Relaxed crystal structures

ScRu4B4 (I41/acd), relaxed in r2SCAN:
{"group": "I4_1/acd", "origin": 2, "cell": {"a": 7.345, "c": 14.906}, "sites": [["Sc", "8b", 0, 0.25, 0.125], ["Ru", "32g", 0.1145, 0.0961, 0.4365], ["B", "32g", 0.1362, 0.0812, 0.2939]]}

ScRu3B2 (P6/mmm), relaxed in r2SCAN:
{"group": "P6/mmm", "cell": {"a": 5.413, "c": 2.967}, "sites": [["Sc", "1a", 0, 0, 0], ["Ru", "3g", 0.5, 0, 0.5], ["B", "2c", "1/3", "2/3", 0]]}

ScRu2Ge2 (I4/mmm), relaxed in r2SCAN:
{"group": "I4/mmm", "cell": {"a": 4.194, "c": 9.568}, "sites": [["Sc", "2a", 0, 0, 0], ["Ru", "4d", 0, 0.5, 0.25], ["Ge", "4e", 0, 0, 0.3718]]}

ScRu4Ge4 (I4/mmm), relaxed in r2SCAN:
{"group": "I4/mmm", "cell": {"a": 4.183, "c": 15.923}, "sites": [["Sc", "2a", 0, 0, 0], ["Ru", "8g", 0, 0.5, 0.1554], ["Ge", "4e", 0, 0, 0.4245], ["Ge", "4e", 0, 0, 0.2382]]}

ScRu4Ga4 (I4/mmm), relaxed in r2SCAN:
{"group": "I4/mmm", "cell": {"a": 4.18, "c": 15.983}, "sites": [["Sc", "2a", 0, 0, 0], ["Ru", "8g", 0, 0.5, 0.1559], ["Ga", "4e", 0, 0, 0.4255], ["Ga", "4e", 0, 0, 0.2443]]}

Y4ScRu3 (P4/mmm), relaxed in r2SCAN:
{"group": "P4/mmm", "cell": {"a": 3.421, "c": 15.123}, "sites": [["Sc", "1a", 0, 0, 0], ["Y", "2h", 0.5, 0.5, 0.169], ["Y", "2h", 0.5, 0.5, 0.389], ["Ru", "2g", 0, 0, 0.2714], ["Ru", "1b", 0, 0, 0.5]]}

Lu4ScRu3 (P4/mmm), relaxed in r2SCAN:
{"group": "P4/mmm", "cell": {"a": 3.342, "c": 14.749}, "sites": [["Sc", "1a", 0, 0, 0], ["Lu", "2h", 0.5, 0.5, 0.1698], ["Lu", "2h", 0.5, 0.5, 0.3892], ["Ru", "2g", 0, 0, 0.2714], ["Ru", "1b", 0, 0, 0.5]]}

ScZr4Ru3 (P4/mmm), relaxed in PBEsol:
{"group": "P4/mmm", "cell": {"a": 3.241, "c": 13.869}, "sites": [["Sc", "1a", 0, 0, 0], ["Zr", "2h", 0.5, 0.5, 0.1518], ["Zr", "2h", 0.5, 0.5, 0.3837], ["Ru", "2g", 0, 0, 0.2664], ["Ru", "1b", 0, 0, 0.5]]}

ScRu2Ge2 (I4/mmm), relaxed in PBEsol:
{"group": "I4/mmm", "cell": {"a": 4.152, "c": 9.617}, "sites": [["Sc", "2a", 0, 0, 0], ["Ru", "4d", 0, 0.5, 0.25], ["Ge", "4e", 0, 0, 0.3736]]}

ScRu2Ge2 (Pbcm), relaxed in r2SCAN:
{"group": "Pbcm", "cell": {"a": 7.834, "b": 7.46, "c": 5.347}, "sites": [["Sc", "4d", 0.247, 0.0892, 0.25], ["Ru", "4c", 0.8796, 0.25, 0], ["Ru", "4d", 0.3829, 0.4868, 0.25], ["Ge", "4c", 0.5405, 0.25, 0], ["Ge", "4d", 0.0823, 0.4437, 0.25]]}

ScRu2Ge2 (P4/nmm), relaxed in r2SCAN:
{"group": "P4/nmm", "origin": 2, "cell": {"a": 4.228, "c": 9.509}, "sites": [["Sc", "2c", 0.25, 0.25, 0.7775], ["Ru", "2a", 0.75, 0.25, 0], ["Ru", "2c", 0.25, 0.25, 0.3753], ["Ge", "2b", 0.75, 0.25, 0.5], ["Ge", "2c", 0.25, 0.25, 0.1267]]}
